Relaxed point defects in Zr3Al3C (Fd-3m)

Each is one defect in a periodic cell, named by the atoms that it adds and removes. Nearby atoms may have rearranged, and its site needn't be the most stable one. Unless it was free, the lattice is the bulk crystal's, which may come from another functional.

One interstitial He atom (Al24C8HeZr24), relaxed in r2SCAN with the lattice free:
57
Lattice="-6.1965 0 6.1965 6.1967 0 6.1967 0 12.3978 0" pbc="T T T"
Al 0.491 2.581 0.516
Zr 1.534 5.43 1.559
Zr -0.755 7.733 1.559
Zr 1.534 10.035 1.559
Zr -1.565 10.834 2.367
Al 0.491 0.487 2.602
Al 2.578 2.581 2.602
Al -0.018 3.084 3.112
C 3.084 6.181 3.109
C -0.015 9.285 3.109
Al 3.087 12.381 3.112
Al -2.623 3.577 3.598
Al -0.517 5.683 3.61
Al 3.586 9.782 3.611
Zr 1.534 7.733 3.848
Zr -1.564 0.74 4.657
Zr 4.633 2.328 4.657
Zr 2.343 4.633 4.658
Zr 4.633 6.93 4.657
Zr -1.564 8.536 4.657
Zr -3.854 10.834 4.657
Zr 0.726 10.834 4.658
Zr 1.534 1.534 5.373
Zr -4.662 7.733 5.467
Al -0.505 3.577 5.716
Al -2.611 5.683 5.704
Al 5.679 9.782 5.704
Al 3.573 11.888 5.717
C 0.003 0.004 6.224
Al -3.11 3.084 6.203
C 3.066 3.064 6.224
Al -0.015 6.181 6.206
C 6.181 6.181 6.206
C -3.113 9.285 6.206
Al 3.084 9.285 6.206
Al 6.178 12.381 6.203
Al -3.619 0.487 6.712
Al 2.581 6.69 6.709
Al 0.488 8.776 6.709
Zr 4.632 4.633 6.947
Zr -1.563 10.834 6.947
Zr -0.848 1.534 7.756
He 1.534 1.538 7.756
Zr 3.917 1.534 7.756
Zr 1.534 3.922 7.756
Zr -2.374 7.733 7.756
Zr 1.534 11.543 7.756
Zr -1.563 4.633 8.564
Al 0.488 6.69 8.802
Al 2.581 8.776 8.802
C 3.066 0.004 9.287
C 0.002 3.064 9.288
Al 3.084 6.181 9.305
Al -0.015 9.285 9.305
Al -0.505 11.888 9.795
Zr 1.534 1.534 10.138
Zr 0.726 4.633 10.853

One interstitial O atom (Al36C12OZr36), relaxed in r2SCAN with the lattice free:
85
Lattice="-6.1988 0 6.1988 0 0 12.3977 0 18.5774 -30.9942" pbc="T T T"
C -0.031 18.542 -24.832
Al -6.183 18.565 -24.785
Zr -1.553 17.04 -24.043
Al 0 15.454 -21.7
Al -3.114 18.565 -21.717
Al -2.597 15.969 -21.199
Al -0.538 18.027 -21.163
Zr -1.549 13.117 -20.151
Zr -5.441 17.04 -20.155
Al -0.502 15.969 -19.104
Al -2.56 18.027 -19.14
C 0 12.386 -18.602
Al -3.098 15.454 -18.602
Al -5.701 14.991 -18.105
Zr -4.649 17.842 -17.052
Zr -0.749 13.928 -17.047
Zr -1.546 17.04 -16.26
Al -3.596 14.991 -15.999
Al -3.098 12.386 -15.501
C -3.067 18.542 -15.471
Al -0.502 11.877 -15
Zr -1.549 14.762 -13.953
Zr -3.857 17.04 -13.949
Zr -4.644 13.928 -13.153
Al -0.502 9.791 -12.905
Al -2.597 11.877 -12.905
Al 0 12.386 -12.404
C -3.102 15.48 -12.4
Zr -0.749 7.739 -10.858
Zr -4.649 11.656 -10.853
Zr -2.349 13.928 -10.858
Zr -4.649 16.212 -10.853
Zr -1.549 10.834 -10.053
Al -3.603 8.797 -9.808
C 0 9.281 -9.303
C -3.098 12.386 -9.303
C -6.195 15.48 -9.306
Al -0.502 5.698 -8.801
Zr -4.654 13.928 -8.554
Zr -1.549 8.55 -7.754
Zr -3.849 10.834 -7.754
Zr -4.654 7.739 -6.954
Al -2.597 5.698 -6.706
Al 0 6.214 -6.205
C -3.098 9.281 -6.205
Al -3.603 12.871 -5.7
Zr -1.549 10.834 -5.454
Zr -4.649 10.011 -4.654
Zr -2.349 7.739 -4.649
Zr -1.553 4.627 -3.862
Al -5.694 12.871 -3.609
C -0.031 3.126 -3.073
C -3.102 6.188 -3.108
Al 0 9.281 -3.104
Al -2.597 9.791 -2.603
Zr -4.644 7.739 -2.355
Zr -1.549 2.324 -1.555
Zr -3.857 4.627 -1.558
Zr -1.549 6.905 -1.555
Zr -5.449 10.834 -1.555
C -3.067 3.126 -0.037
Al -3.098 9.281 -0.006
Al -3.596 6.677 0.492
Al -5.694 8.797 0.499
Zr -1.546 4.627 0.752
Zr -2.365 1.545 1.545
Zr -4.649 3.825 1.545
Al -5.701 6.677 2.597
Al -3.098 6.214 3.095
Al -2.56 3.64 3.633
Zr -4.649 1.545 3.828
Zr -1.549 0.766 4.644
Zr -5.441 4.627 4.647
Al -0.538 3.64 5.655
Al -3.114 3.102 6.209
C -6.195 6.188 6.197
Al -3.586 0.501 6.68
Al -5.712 2.589 6.68
Zr -0.734 1.545 7.743
Zr -4.649 5.456 7.743
Al -5.712 0.501 8.806
Al -3.586 2.589 8.806
Al -6.183 3.102 9.278
Zr -4.649 1.545 11.658
O -4.649 1.545 13.942

One interstitial N atom (Al36C12NZr36), relaxed in r2SCAN with the lattice free:
85
Lattice="-6.2003 0 6.2003 0 0 12.4007 0 18.5807 -31.0017" pbc="T T T"
N -1.557 17.022 -26.349
Zr -1.557 17.022 -24.087
Al -0.023 15.458 -21.683
Al -2.617 15.98 -21.209
Al -0.497 18.064 -21.209
Zr -1.557 13.11 -20.149
Zr -5.495 17.022 -20.149
Al -0.497 15.98 -19.089
Al -2.617 18.064 -19.089
C -0.011 12.38 -18.603
Al -3.091 15.458 -18.615
Al -5.672 14.922 -18.064
Zr -0.769 13.941 -17.05
Zr -4.657 17.792 -17.049
Zr -1.557 17.022 -16.211
Al -3.642 14.922 -16.034
Al -3.11 12.344 -15.502
Al -0.504 11.884 -15.001
Zr -1.557 14.767 -13.949
Zr -3.82 17.022 -13.949
Zr -4.658 13.941 -13.161
Al -0.512 9.766 -12.904
Al -2.609 11.884 -12.896
Al -0.003 12.344 -12.395
C -3.152 15.429 -12.354
Zr -0.756 7.732 -10.848
Zr -4.657 11.661 -10.848
Zr -2.345 13.941 -10.848
Zr -4.657 16.251 -10.848
Zr -1.563 10.827 -10.049
Al -3.608 8.777 -9.8
C -0.006 9.285 -9.3
C -3.103 12.38 -9.295
C -6.163 15.429 -9.343
Al -0.512 5.697 -8.793
Zr -4.656 13.941 -8.536
Zr -3.857 10.827 -7.754
Zr -1.557 8.555 -7.748
Zr -4.657 7.732 -6.948
Al -2.602 5.697 -6.703
Al -0.006 6.181 -6.197
C -3.108 9.285 -6.197
Al -3.61 12.865 -5.696
Zr -1.551 10.827 -5.448
Zr -2.358 7.732 -4.648
Zr -4.657 10.016 -4.648
Zr -1.551 4.636 -3.848
Al -5.705 12.865 -3.601
C -0.011 3.083 -3.094
C -3.108 6.178 -3.099
Al -0.006 9.282 -3.099
Al -2.602 9.766 -2.593
Zr -4.657 7.732 -2.349
Zr -1.557 2.353 -1.548
Zr -3.857 4.636 -1.542
Zr -1.557 6.908 -1.548
Zr -5.457 10.827 -1.542
C -3.103 3.083 -0.002
C -0.006 6.178 0.003
Al -3.108 9.282 0.003
Al -3.608 6.686 0.503
Al -5.706 8.777 0.503
Zr -1.563 4.636 0.752
Zr -2.345 1.522 1.551
Zr -4.657 3.802 1.552
Al -5.706 6.686 2.601
Al -0.003 3.119 3.099
Al -3.108 6.181 3.101
Al -2.609 3.579 3.6
Zr -4.658 1.522 3.864
Zr -5.457 4.636 4.647
Zr -1.557 0.696 4.652
Al -0.504 3.579 5.705
Al -3.11 3.119 6.206
Al -3.642 0.541 6.738
Al -5.705 2.598 6.705
Zr -0.769 1.522 7.753
Zr -4.657 5.447 7.753
Al -5.672 0.541 8.767
Al -3.61 2.598 8.8
Al -3.091 0.005 9.319
Zr -4.656 1.522 11.641
C -6.163 0.034 12.447
Al -0.023 0.005 12.387
C -3.152 0.034 15.458

One interstitial H atom (Al36C12HZr36), relaxed in r2SCAN with the lattice free:
85
Lattice="-6.1983 0 6.1983 0 0 12.3967 0 18.5785 -30.9917" pbc="T T T"
H -1.552 17.027 -26.348
Zr -1.552 17.027 -24.05
Al 0 15.481 -21.701
Al -3.103 18.574 -21.701
Al -2.6 15.978 -21.198
Al -0.504 18.076 -21.198
Zr -1.552 13.121 -20.15
Zr -5.452 17.027 -20.15
Al -0.504 15.978 -19.102
Al -2.6 18.076 -19.102
C -0.003 12.382 -18.601
Al -3.103 15.481 -18.598
Al 0 18.574 -18.598
Al -5.703 14.982 -18.103
Zr -4.651 17.834 -17.051
Zr -0.753 13.93 -17.05
Zr -1.552 17.027 -16.25
Al -3.598 14.982 -15.998
Al -3.101 12.385 -15.501
Al -0.502 11.881 -15.001
Zr -1.552 14.745 -13.951
Zr -3.85 17.027 -13.951
Zr -4.65 13.93 -13.153
Al -0.502 9.788 -12.902
Al -2.601 11.881 -12.902
Al -0.002 12.385 -12.402
C -3.108 15.472 -12.395
Zr -0.753 7.738 -10.852
Zr -4.651 11.651 -10.852
Zr -2.35 13.93 -10.853
Zr -4.651 16.22 -10.852
Zr -1.551 10.836 -10.053
Al -3.601 8.787 -9.802
C -0.002 9.285 -9.303
C -3.1 12.382 -9.302
C -6.194 15.472 -9.309
Al -0.502 5.688 -8.803
Zr -4.651 13.93 -8.552
Zr -1.552 8.554 -7.753
Zr -3.851 10.836 -7.753
Zr -4.651 7.738 -6.954
Al -2.601 5.688 -6.703
Al -0.002 6.191 -6.204
C -3.101 9.285 -6.204
Al -3.601 12.884 -5.704
Zr -1.552 10.836 -5.453
Zr -2.35 7.738 -4.654
Zr -4.651 10.016 -4.654
Zr -1.552 4.639 -3.855
Al -5.701 12.884 -3.604
C -0.003 3.093 -3.104
C -3.101 6.19 -3.104
Al -0.002 9.284 -3.104
Al -2.601 9.788 -2.604
Zr -4.651 7.738 -2.354
Zr -1.552 2.355 -1.555
Zr -3.851 4.639 -1.555
Zr -1.552 6.921 -1.555
Zr -5.45 10.836 -1.555
C -3.1 3.093 -0.006
C -0.002 6.19 -0.005
Al -3.101 9.284 -0.005
Al -3.601 6.689 0.495
Al -5.701 8.787 0.495
Zr -1.551 4.639 0.745
Zr -2.35 1.545 1.545
Zr -4.651 3.825 1.544
Al -5.701 6.689 2.594
Al -0.002 3.091 3.094
Al -3.101 6.191 3.094
Al -2.601 3.595 3.594
Zr -4.65 1.545 3.845
Zr -1.552 0.731 4.644
Zr -5.45 4.639 4.644
Al -0.502 3.595 5.693
Al -3.101 3.091 6.193
Al -3.598 0.493 6.69
Al -5.701 2.592 6.693
Zr -0.753 1.545 7.742
Zr -4.651 5.46 7.743
Al -5.703 0.493 8.795
Al -3.601 2.592 8.793
Zr -4.651 1.545 11.64
C -6.194 0.003 12.398
C -3.108 0.003 15.484

One interstitial F atom (Al36C12FZr36), relaxed in r2SCAN with the lattice free:
85
Lattice="-6.2006 0 6.2006 0 0 12.4012 0 18.5882 -31.003" pbc="T T T"
Al -6.189 18.583 -24.796
C -0.007 18.573 -24.815
Zr -1.555 17.041 -24.057
Al -3.111 18.583 -21.719
Al -2.599 15.98 -21.206
Al -0.53 18.052 -21.177
Zr -1.55 13.124 -20.157
Zr -5.449 17.041 -20.162
Al -0.501 15.98 -19.108
Al -2.569 18.052 -19.138
C 0 12.39 -18.607
Al -3.102 15.475 -18.605
Al -5.702 14.994 -18.109
Zr -0.748 13.933 -17.054
Zr -4.65 17.775 -17.057
Zr -1.544 17.041 -16.258
Al -3.598 14.994 -16.004
Al -3.1 12.391 -15.507
Al -6.198 15.475 -15.508
C -3.093 18.573 -15.5
Al -0.502 11.886 -15.004
Zr -1.55 14.764 -13.957
Zr -3.851 17.041 -13.951
Zr -4.647 13.933 -13.155
Al -0.502 9.794 -12.909
Al -2.597 11.886 -12.909
C -3.101 15.485 -12.405
Zr -0.748 7.747 -10.859
Zr -4.65 11.66 -10.856
Zr -2.351 13.933 -10.859
Zr -4.65 16.22 -10.856
Zr -1.55 10.84 -10.056
Al -3.601 8.798 -9.808
C 0 9.29 -9.306
C -3.1 12.39 -9.306
C -6.199 15.485 -9.308
Al -0.501 5.7 -8.805
Zr -4.653 13.933 -8.558
Zr -1.55 8.556 -7.756
Zr -3.85 10.84 -7.756
Zr -4.653 7.747 -6.954
Al -2.599 5.7 -6.707
C -3.1 9.29 -6.206
Al -6.2 12.391 -6.205
Al -3.601 12.882 -5.704
Zr -1.55 10.84 -5.456
Zr -2.351 7.747 -4.653
Zr -4.65 10.02 -4.656
Zr -1.555 4.639 -3.856
Al -5.699 12.882 -3.607
C -0.007 3.107 -3.098
C -3.101 6.195 -3.107
Al -2.597 9.794 -2.603
Zr -4.647 7.747 -2.357
Zr -1.55 2.347 -1.555
Zr -3.851 4.639 -1.561
Zr -1.55 6.916 -1.555
Zr -5.45 10.84 -1.555
C -3.093 3.107 -0.012
Al -6.198 6.205 -0.003
Al -3.1 9.289 -0.005
Al -3.598 6.686 0.493
Al -5.699 8.798 0.496
Zr -1.544 4.639 0.746
Zr -2.29 1.546 1.545
Zr -4.65 3.905 1.545
Al -5.702 6.686 2.597
Al -3.102 6.205 3.093
Al -6.2 9.289 3.095
Al -2.569 3.628 3.626
Zr -4.65 1.546 3.905
Zr -1.55 0.745 4.645
Zr -5.449 4.639 4.651
Al -0.53 3.628 5.665
Al -3.111 3.097 6.207
C -6.199 6.195 6.197
Al -3.59 0.496 6.685
Al -5.71 2.596 6.685
Zr -0.81 1.546 7.746
Zr -4.65 5.46 7.746
Al -5.71 0.496 8.806
Al -3.59 2.596 8.806
Al -6.189 3.097 9.284
Zr -4.65 1.546 11.586
F -4.65 1.546 13.946

One interstitial B atom (Al36BC12Zr36), relaxed in r2SCAN with the lattice free:
85
Lattice="-6.2051 0 6.2051 0 0 12.4102 0 18.6002 -31.0255" pbc="T T T"
B -1.558 17.04 -26.37
Zr -1.558 17.04 -24.04
Al -0.016 15.471 -21.707
Al -2.609 15.993 -21.216
Al -0.507 18.087 -21.216
Zr -1.558 13.117 -20.164
Zr -5.434 17.04 -20.164
Al -0.507 15.993 -19.113
Al -2.609 18.087 -19.113
C -0.011 12.386 -18.617
Al -3.1 15.471 -18.622
Al -5.7 14.96 -18.101
Zr -0.764 13.945 -17.063
Zr -4.661 17.836 -17.062
Zr -1.558 17.04 -16.289
Al -3.621 14.96 -16.022
Al -3.115 12.362 -15.516
Al -0.506 11.881 -15.012
Zr -1.558 14.713 -13.959
Zr -3.888 17.04 -13.959
Zr -4.661 13.945 -13.165
Al -0.51 9.779 -12.911
Al -2.611 11.881 -12.907
Al -0.001 12.362 -12.403
C -3.143 15.452 -12.374
Zr -0.756 7.74 -10.857
Zr -4.661 11.665 -10.857
Zr -2.352 13.945 -10.856
Zr -4.661 16.244 -10.857
Zr -1.562 10.835 -10.055
Al -3.61 8.79 -9.806
C -0.006 9.29 -9.307
C -3.106 12.386 -9.302
C -6.178 15.452 -9.339
Al -0.51 5.701 -8.802
Zr -4.66 13.945 -8.548
Zr -1.558 8.561 -7.754
Zr -3.859 10.835 -7.758
Zr -4.661 7.74 -6.953
Al -2.606 5.701 -6.706
Al -0.006 6.193 -6.202
C -3.111 9.29 -6.202
Al -3.61 12.876 -5.702
Zr -1.555 10.835 -5.454
Zr -2.36 7.74 -4.652
Zr -4.661 10.024 -4.652
Zr -1.555 4.644 -3.85
Al -5.711 12.876 -3.601
C -0.011 3.093 -3.097
C -3.111 6.189 -3.102
Al -0.006 9.286 -3.101
Al -2.606 9.779 -2.597
Zr -4.661 7.74 -2.351
Zr -1.558 2.363 -1.549
Zr -3.859 4.644 -1.546
Zr -1.558 6.919 -1.549
Zr -5.463 10.835 -1.546
C -3.106 3.093 -0.002
C -0.006 6.189 0.003
Al -3.11 9.286 0.003
Al -3.61 6.69 0.503
Al -5.711 8.79 0.503
Zr -1.562 4.644 0.751
Zr -2.352 1.534 1.553
Zr -4.661 3.814 1.553
Al -5.711 6.69 2.604
Al -0.001 3.118 3.099
Al -3.11 6.193 3.104
Al -2.611 3.598 3.604
Zr -4.661 1.534 3.862
Zr -1.558 0.766 4.656
Zr -5.463 4.644 4.653
Al -0.506 3.598 5.708
Al -3.115 3.118 6.213
Al -3.621 0.52 6.719
Al -5.711 2.603 6.708
Zr -0.764 1.534 7.759
Zr -4.661 5.456 7.758
Al -5.7 0.52 8.798
Al -3.61 2.603 8.809
Al -3.1 0.008 9.319
Zr -4.66 1.534 11.655
C -6.178 0.027 12.446
Al -0.016 0.008 12.403
C -3.143 0.027 15.481

One interstitial S atom (Al36C12SZr36), relaxed in r2SCAN with the lattice free:
85
Lattice="-6.212 0 6.212 0 0 12.4241 0 18.62 -31.0602" pbc="T T T"
S -1.56 17.058 -26.399
Zr -1.56 17.058 -23.951
Al -0.023 15.486 -21.724
Al -2.616 16.011 -21.243
Al -0.504 18.105 -21.243
Zr -1.56 13.123 -20.187
Zr -5.324 17.058 -20.187
Al -0.504 16.011 -19.131
Al -2.616 18.105 -19.131
Al -3.097 15.486 -18.65
C -0.011 12.394 -18.638
Al -5.683 14.946 -18.098
Zr -0.768 13.963 -17.086
Zr -4.666 17.829 -17.081
Zr -1.56 17.058 -16.423
Al -3.649 14.946 -16.064
Al -3.117 12.363 -15.532
Al -0.505 11.898 -15.03
Zr -1.56 14.604 -13.975
Zr -4.008 17.058 -13.975
Zr -4.671 13.963 -13.183
Al -0.51 9.782 -12.925
Al -2.615 11.898 -12.92
Al -0.003 12.363 -12.418
C -3.166 15.444 -12.368
Zr -0.755 7.748 -10.869
Zr -4.666 11.676 -10.869
Zr -2.352 13.963 -10.864
Zr -4.666 16.287 -10.869
Zr -1.567 10.838 -10.062
Al -3.616 8.796 -9.819
C -6.165 15.444 -9.37
C -0.006 9.301 -9.317
C -3.109 12.394 -9.312
Al -0.51 5.714 -8.813
Zr -4.66 13.963 -8.555
Zr -1.56 8.567 -7.763
Zr -3.859 10.838 -7.77
Zr -4.666 7.748 -6.958
Al -2.609 5.714 -6.713
Al -0.007 6.198 -6.21
C -3.114 9.301 -6.209
Al -3.615 12.879 -5.708
Zr -1.553 10.838 -5.463
Zr -2.365 7.748 -4.657
Zr -4.666 10.042 -4.657
Zr -1.553 4.658 -3.85
Al -5.717 12.879 -3.606
C -0.011 3.102 -3.1
C -3.114 6.195 -3.105
Al -0.007 9.298 -3.104
Al -2.609 9.782 -2.6
Zr -4.666 7.748 -2.356
Zr -1.56 2.373 -1.551
Zr -1.56 6.929 -1.551
Zr -3.859 4.658 -1.544
Zr -5.472 10.838 -1.544
C -3.109 3.102 -0.002
C -0.006 6.195 0.003
Al -3.113 9.298 0.002
Al -3.616 6.7 0.505
Al -5.716 8.796 0.505
Zr -1.567 4.658 0.749
Zr -2.352 1.533 1.55
Zr -4.666 3.82 1.555
Al -5.716 6.7 2.605
Al -0.003 3.133 3.104
Al -3.113 6.198 3.108
Al -2.615 3.598 3.606
Zr -4.671 1.533 3.869
Zr -1.56 0.891 4.661
Zr -5.472 4.658 4.654
Al -0.505 3.598 5.716
Al -3.117 3.133 6.218
Al -5.717 2.617 6.716
Al -3.649 0.55 6.75
Zr -0.768 1.533 7.773
Zr -4.666 5.454 7.767
Al -5.683 0.55 8.784
Al -3.615 2.617 8.818
Al -3.097 0.01 9.336
Zr -4.66 1.533 11.665
Al -0.023 0.01 12.41
C -6.165 0.052 12.48
C -3.166 0.052 15.479

One interstitial Ni atom (Al36C12NiZr36), relaxed in r2SCAN with the lattice free:
85
Lattice="-6.2026 -0.0109 6.2463 12.4051 0.0218 0 -30.98 18.5372 0" pbc="T T T"
C -9.286 9.279 0.011
C -24.817 18.503 0.011
Al 3.081 3.075 0.107
Al -6.204 6.17 0.107
Zr -1.561 4.623 0.204
Al 2.565 0.463 0.498
Al 0.466 2.565 0.518
Al -3.589 6.681 0.518
Al -5.688 8.782 0.498
Al -9.797 12.859 0.49
Al -24.306 14.923 0.49
Zr -7.742 10.825 0.757
Zr -26.361 16.958 0.757
Zr -17.049 11.607 1.549
Zr -19.342 13.887 1.549
Zr -14.761 13.895 1.549
Zr -17.054 16.176 1.549
Zr 5.428 1.529 1.561
Zr -2.338 1.594 1.576
Zr -4.576 3.82 1.587
Zr 1.453 5.425 1.587
Zr -13.19 7.629 1.576
Zr -8.551 7.716 1.561
Zr -10.849 10 1.552
Zr -23.254 17.783 1.552
Zr -13.946 10.806 2.332
Zr -20.157 16.976 2.332
Zr -7.764 4.612 2.442
Ni -1.561 4.623 2.436
Al 0.441 0.48 2.607
Al 2.536 2.576 2.63
Al -5.659 6.669 2.63
Al -15.969 8.743 2.607
Al -11.9 12.856 2.6
Al -22.203 14.927 2.6
C -6.199 3.039 3.116
C -9.33 6.184 3.116
Al -18.575 9.259 3.116
C -12.413 9.273 3.083
Al -21.698 12.341 3.108
C -15.5 12.342 3.108
Al -24.81 15.419 3.108
C -18.603 15.44 3.108
Al -27.933 18.502 3.116
C -21.69 18.51 3.083
Al -0.022 3.044 3.252
Al -3.101 6.202 3.252
Al -8.783 9.781 3.612
Al -19.095 11.851 3.615
Al -27.413 15.91 3.615
Al -25.32 18.001 3.612
Al -2.757 3.393 3.842
Al -12.771 5.831 3.842
Zr -4.703 1.45 3.86
Zr -10.825 7.773 3.86
Zr -17.052 13.891 3.874
Zr -7.78 2.217 4.608
Zr -10.142 4.624 4.624
Zr -5.386 4.599 4.624
Zr -7.748 7.006 4.608
Zr -1.587 0.662 4.679
Zr -13.941 8.561 4.679
Zr -16.234 10.806 4.673
Zr -11.656 10.816 4.666
Zr -26.354 13.051 4.669
Zr -20.154 14.709 4.669
Zr -30.275 16.954 4.673
Zr -22.447 16.967 4.666
Zr 1.505 1.513 5.501
Zr -17.034 7.711 5.501
Zr -23.254 13.88 5.47
Al -19.104 9.739 5.738
Al -21.201 11.843 5.728
Al -25.307 15.918 5.728
Al -27.405 18.022 5.738
Al -0.509 3.591 5.825
Al -15.019 5.632 5.825
C -9.363 3.006 6.138
C -6.165 6.217 6.138
Al -9.297 9.269 6.232
C -24.798 12.332 6.233
Al -18.601 12.339 6.231
Al -27.907 15.422 6.231
C -21.71 15.429 6.233
Al -24.806 18.513 6.232
